Relaxed crystal structures

V8GaC4 (C2/m), relaxed in r2SCAN:
{"group": "C2/m", "cell": {"a": 13.731, "b": 2.862, "c": 9.438, "beta": 128.69}, "sites": [["V", "4i", 0.0398, 0, 0.7494], ["V", "4i", 0.2953, 0, 0.9233], ["V", "4i", 0.3312, 0, 0.6634], ["V", "4i", 0.381, 0, 0.4177], ["Ga", "2a", 0, 0, 0], ["C", "4i", 0.1453, 0, 0.461], ["C", "4i", 0.3331, 0, 0.1667]]}

Nb8AlC4 (C2/m), relaxed in r2SCAN:
{"group": "C2/m", "cell": {"a": 15.026, "b": 3.084, "c": 10.349, "beta": 129.07}, "sites": [["Nb", "4i", 0.0395, 0, 0.7477], ["Nb", "4i", 0.2975, 0, 0.9256], ["Nb", "4i", 0.3326, 0, 0.6655], ["Nb", "4i", 0.3771, 0, 0.4139], ["Al", "2a", 0, 0, 0], ["C", "4i", 0.147, 0, 0.4615], ["C", "4i", 0.3311, 0, 0.1632]]}

Nb8GaC4 (C2/m), relaxed in r2SCAN:
{"group": "C2/m", "cell": {"a": 14.972, "b": 3.087, "c": 10.334, "beta": 129.11}, "sites": [["Nb", "4i", 0.0396, 0, 0.748], ["Nb", "4i", 0.2986, 0, 0.9265], ["Nb", "4i", 0.3332, 0, 0.6665], ["Nb", "4i", 0.3768, 0, 0.4137], ["Ga", "2a", 0, 0, 0], ["C", "4i", 0.1473, 0, 0.4614], ["C", "4i", 0.3306, 0, 0.163]]}

V8InC4 (C2/m), relaxed in r2SCAN:
{"group": "C2/m", "cell": {"a": 13.94, "b": 2.89, "c": 9.565, "beta": 128.95}, "sites": [["V", "4i", 0.0393, 0, 0.7426], ["V", "4i", 0.2906, 0, 0.9222], ["V", "4i", 0.3285, 0, 0.6568], ["V", "4i", 0.3794, 0, 0.416], ["In", "2a", 0, 0, 0], ["C", "4i", 0.145, 0, 0.4614], ["C", "4i", 0.3341, 0, 0.1676]]}

V8AlC4 (C2/m), relaxed in r2SCAN:
{"group": "C2/m", "cell": {"a": 13.798, "b": 2.859, "c": 9.455, "beta": 128.72}, "sites": [["V", "4i", 0.0401, 0, 0.7487], ["V", "4i", 0.2946, 0, 0.9223], ["V", "4i", 0.3304, 0, 0.6624], ["V", "4i", 0.381, 0, 0.4179], ["Al", "2a", 0, 0, 0], ["C", "4i", 0.1449, 0, 0.4606], ["C", "4i", 0.3332, 0, 0.1668]]}

Nb8InC4 (C2/m), relaxed in r2SCAN:
{"group": "C2/m", "cell": {"a": 15.147, "b": 3.097, "c": 10.417, "beta": 129.05}, "sites": [["Nb", "4i", 0.0388, 0, 0.7446], ["Nb", "4i", 0.2939, 0, 0.924], ["Nb", "4i", 0.3302, 0, 0.6614], ["Nb", "4i", 0.3769, 0, 0.4135], ["In", "2a", 0, 0, 0], ["C", "4i", 0.1467, 0, 0.4612], ["C", "4i", 0.3322, 0, 0.1638]]}

Nb8TlC4 (C2/m), relaxed in r2SCAN:
{"group": "C2/m", "cell": {"a": 15.143, "b": 3.105, "c": 10.419, "beta": 129.01}, "sites": [["Nb", "4i", 0.0386, 0, 0.744], ["Nb", "4i", 0.2932, 0, 0.9236], ["Nb", "4i", 0.3298, 0, 0.6608], ["Nb", "4i", 0.3768, 0, 0.4133], ["Tl", "2a", 0, 0, 0], ["C", "4i", 0.1467, 0, 0.461], ["C", "4i", 0.3324, 0, 0.1638]]}
